Relaxed point defects in PCuN2 (I-42d)

Each is one defect in a periodic cell, named by the atoms that it adds and removes. Nearby atoms may have rearranged, and its site needn't be the most stable one. Unless it was free, the lattice is the bulk crystal's, which may come from another functional.

One interstitial H atom (Cu24HN48P24, charge +1), loosely relaxed in r2SCAN+rVV10:
97
Lattice="4.447 -4.447 7.6852 -4.447 4.447 7.6852 -4.447 -8.894 0" pbc="T T T"
N -3.792 -7.714 0.906
N -0.743 -1.095 0.973
H -3.142 -8.277 1.53
Cu -2.228 -4.432 1.899
P -0.004 -2.224 1.917
P -4.527 -6.588 1.951
N -5.588 -7.392 2.887
N -3.355 -5.922 2.866
N -1.116 -2.951 2.876
N 1.119 -1.483 2.878
P -2.249 -6.654 3.843
Cu -0.023 -4.451 3.824
P -2.237 -2.221 3.836
Cu -4.461 -4.447 3.857
Cu -0.034 0.001 3.853
N -1.5 -10.014 4.794
N -2.978 -7.782 4.786
N -5.95 -5.559 4.819
N -1.503 -5.55 4.792
N -2.973 -3.331 4.799
N 1.459 -3.35 4.797
N -1.502 -1.108 4.796
N -2.98 1.111 4.813
Cu -0.017 -6.664 5.745
P -2.243 -8.894 5.754
Cu -4.458 -6.675 5.773
P 2.186 -4.464 5.751
P -6.677 -4.445 5.78
P -2.233 -4.439 5.76
Cu -4.458 -2.233 5.767
Cu -0.02 -2.229 5.76
P -2.235 -0.003 5.767
N -3.35 -9.64 6.704
N -1.129 -8.148 6.702
N -7.79 -5.182 6.75
N -3.342 -5.184 6.715
N 1.089 -5.192 6.724
N -1.124 -3.709 6.724
N 3.297 -3.705 6.706
N -3.347 -0.741 6.722
N -1.119 0.731 6.723
N -5.58 -3.716 6.76
P 4.376 -4.482 7.625
Cu -6.658 -2.165 7.628
P -0.019 -8.87 7.668
Cu -2.229 -6.673 7.675
Cu 2.207 -6.671 7.676
P -4.445 -4.459 7.686
P -0.02 -4.449 7.688
Cu -2.241 -2.226 7.681
Cu 2.183 -2.218 7.68
P -4.454 0.004 7.678
P -0.01 -0.016 7.675
Cu -2.223 2.202 7.693
N -0.777 -9.981 8.623
N -3.7 -7.812 8.638
N 0.72 -7.778 8.64
N -5.163 -5.608 8.628
N -0.756 -5.561 8.648
N 0.726 -3.338 8.646
N -5.19 -1.104 8.642
N -0.747 -1.12 8.641
N -3.719 1.119 8.638
N -3.724 -3.346 8.654
Cu -2.243 -8.894 9.629
P -4.43 -6.715 9.605
P -0.015 -6.67 9.608
Cu -2.235 -4.453 9.606
Cu 2.203 -4.447 9.609
P -4.452 -2.215 9.595
P -0.014 -2.227 9.607
Cu -2.23 -0.005 9.598
Cu -6.291 -4.651 9.967
N -5.559 -7.438 10.57
N -1.116 -7.416 10.575
N -3.337 -5.956 10.569
N 1.099 -5.933 10.562
N -1.126 -2.965 10.563
N -5.584 -2.94 10.555
N -3.348 -1.487 10.564
N 1.091 -1.484 10.575
P -2.224 -6.678 11.537
Cu -0.012 -4.448 11.523
P -2.234 -2.226 11.519
P 2.19 -2.216 11.547
Cu -0.001 -0.009 11.55
P -2.231 2.19 11.533
Cu -4.385 -4.471 11.572
N -2.966 -7.781 12.507
N -1.492 -5.557 12.49
N -2.97 -3.332 12.488
N -1.501 -1.118 12.488
Cu -4.46 -6.664 13.433
P -2.229 -4.444 13.447
Cu -0.006 -2.218 13.46
N -3.355 -5.174 14.402
N -1.123 -3.704 14.41

One interstitial H atom (Cu24HN48P24, charge -1), loosely relaxed in r2SCAN+rVV10:
97
Lattice="4.447 -4.447 7.6852 -4.447 4.447 7.6852 -4.447 -8.894 0" pbc="T T T"
H -1.293 -3.61 0.854
N -3.699 -7.783 0.951
N -0.721 -1.104 0.976
P -4.434 -6.682 1.919
P 0.033 -2.188 1.963
Cu -2.289 -4.45 2.096
N -5.555 -7.413 2.873
N -3.333 -5.965 2.902
N 1.134 -1.435 2.925
N -1.068 -2.904 2.966
P -2.204 -6.69 3.848
Cu -0.006 -4.456 3.817
Cu -4.43 -4.44 3.836
P -2.219 2.216 3.842
P -2.21 -11.103 3.858
P -2.225 -2.199 3.878
Cu -0.028 0.006 3.893
N -1.468 -10.01 4.831
N -2.944 -7.788 4.819
N -5.92 -5.56 4.79
N -1.482 -5.56 4.806
N -2.971 -3.33 4.816
N 1.489 -3.317 4.809
N -2.964 1.13 4.802
N -1.533 -1.085 4.859
Cu 0.012 -6.678 5.745
P -2.212 -8.897 5.779
Cu -4.456 -6.688 5.77
P -6.651 -4.452 5.76
P -2.226 -4.446 5.762
P 2.223 -4.439 5.752
Cu -4.435 -2.152 5.826
Cu -0.009 -2.204 5.774
P -2.303 0.018 5.833
N -3.329 -9.629 6.734
N -1.099 -8.159 6.731
N -7.768 -5.182 6.72
N -3.33 -5.2 6.714
N 1.098 -5.164 6.704
N -5.537 -3.721 6.716
N -1.127 -3.702 6.732
N 3.343 -3.718 6.72
N -1.118 0.749 6.733
N -3.421 -0.65 6.802
Cu 2.185 -6.647 7.563
Cu -2.306 -2.156 7.639
Cu -2.202 -11.115 7.696
P 0.031 -8.89 7.675
Cu -6.658 -6.655 7.713
Cu -2.216 -6.677 7.684
P -4.432 -4.46 7.683
P -0.007 -4.437 7.679
Cu -6.662 -2.226 7.669
P -0.012 0.003 7.68
P -4.438 4.437 7.685
P -4.665 0.163 7.827
N -0.704 -10.006 8.641
N -3.712 -7.787 8.645
N 0.739 -7.772 8.636
N -5.177 -5.565 8.643
N -0.727 -5.558 8.64
N 0.742 -3.332 8.636
N -5.198 -1.209 8.64
N -0.733 -1.116 8.639
N -3.678 -3.387 8.664
N -3.622 1.162 8.703
Cu -2.213 -8.906 9.592
P -4.449 -6.678 9.605
P 0.013 -6.672 9.601
Cu -2.2 -4.469 9.591
Cu 2.232 -4.452 9.609
Cu -6.655 -4.444 9.609
P -4.444 -2.251 9.583
P 0.005 -2.221 9.597
Cu -2.206 -0.009 9.602
N -1.105 -7.42 10.547
N -3.341 -1.489 10.54
N -5.551 -7.399 10.584
N -3.329 -5.953 10.554
N 1.117 -5.935 10.569
N -5.543 -2.988 10.579
N -1.107 -2.953 10.553
N 1.125 -1.488 10.553
P -2.219 -6.689 11.509
Cu -4.454 -4.486 11.512
Cu 0.006 -4.446 11.499
P -2.237 -2.218 11.495
Cu 0.007 -0.018 11.526
N -1.495 -5.576 12.447
N -2.991 -3.344 12.417
N -2.949 -7.8 12.476
N -1.512 -1.097 12.455
P -2.213 -4.428 13.379
Cu 0.023 -2.148 13.419
Cu -4.413 -6.676 13.465
N -1.074 -3.653 14.182
N -3.305 -5.164 14.388

One interstitial H atom (Cu24HN48P24, atomic moments summing to 0.8 μB), relaxed in r2SCAN+rVV10:
97
Lattice="4.447 -4.447 7.6852 -4.447 4.447 7.6852 -4.447 -8.894 0" pbc="T T T"
N -3.694 -7.761 0.954
H -1.565 -3.344 0.956
N -0.713 -1.087 0.989
P -4.444 -6.657 1.91
Cu -2.226 -4.454 1.896
P 0.003 -2.232 1.939
N -5.544 -7.394 2.879
N -3.323 -5.908 2.865
N 1.129 -1.486 2.882
N -1.046 -2.944 2.996
P -6.663 -6.666 3.841
P -2.22 -6.667 3.832
Cu -0.004 -0.006 3.839
Cu 0.022 -4.475 3.851
Cu -4.447 -4.442 3.853
P -2.212 -2.22 3.869
N -1.486 -10.004 4.799
N -2.966 -7.776 4.783
N -5.931 -5.552 4.802
N -1.489 -5.558 4.797
N -2.959 -3.333 4.816
N 1.5 -3.337 4.815
N -1.488 -1.096 4.819
N -2.952 1.119 4.798
P -2.234 -8.89 5.745
Cu 0.001 -6.662 5.744
Cu -4.446 -6.669 5.764
P -6.666 -4.445 5.769
P -2.22 -4.449 5.766
P 2.236 -4.449 5.769
Cu -4.446 -2.209 5.753
Cu 0.01 -2.222 5.783
P -2.223 0.015 5.772
N -3.338 -9.623 6.714
N -1.125 -8.152 6.7
N -7.772 -5.183 6.734
N -3.332 -5.186 6.722
N 1.128 -5.201 6.74
N -5.551 -3.709 6.723
N -1.1 -3.72 6.723
N 3.344 -3.716 6.735
N -3.322 -0.731 6.731
N -1.109 0.75 6.729
P -4.445 -8.889 7.681
P -0.026 -8.89 7.665
Cu -6.665 -6.669 7.705
Cu -2.22 -6.67 7.677
Cu 2.228 -6.661 7.713
P 0.005 -4.451 7.692
P -8.878 -4.441 7.697
P -4.442 -4.449 7.684
Cu -6.663 -2.209 7.667
Cu -2.218 -2.219 7.677
Cu 2.216 -2.225 7.676
P -4.45 0.014 7.674
N -0.747 -10.009 8.629
N -3.709 -7.778 8.643
N 0.649 -7.778 8.638
N -5.18 -5.556 8.647
N -3.695 -3.345 8.644
N 0.747 -3.337 8.646
N -5.166 -1.131 8.622
N -0.726 -1.111 8.643
N -3.695 1.113 8.649
N -0.742 -5.548 8.658
Cu -2.231 -8.897 9.61
P -4.449 -6.672 9.605
P -0.023 -6.671 9.619
Cu -6.671 -4.446 9.617
Cu -2.222 -4.447 9.603
Cu 2.232 -4.447 9.626
P -4.434 -2.227 9.592
P 0.008 -2.223 9.604
Cu -2.211 0.001 9.611
N -5.552 -7.415 10.571
N -1.128 -7.413 10.574
N 1.123 -5.957 10.564
N -3.342 -5.937 10.566
N -5.555 -2.952 10.555
N -1.103 -2.958 10.565
N -3.327 -1.489 10.559
N 1.119 -1.486 10.564
P -2.24 -6.679 11.528
Cu 0.01 -4.458 11.508
Cu -4.447 -4.445 11.52
P -2.217 -2.222 11.521
Cu 0.007 -0.009 11.533
P -2.218 2.218 11.528
N -2.968 -7.785 12.497
N -1.496 -5.569 12.469
N -2.962 -3.332 12.474
N -1.484 -1.112 12.488
P -2.215 -4.446 13.422
Cu -4.448 -6.665 13.463
Cu 0.022 -2.193 13.452
N -1.047 -3.726 14.293
N -3.327 -5.158 14.407
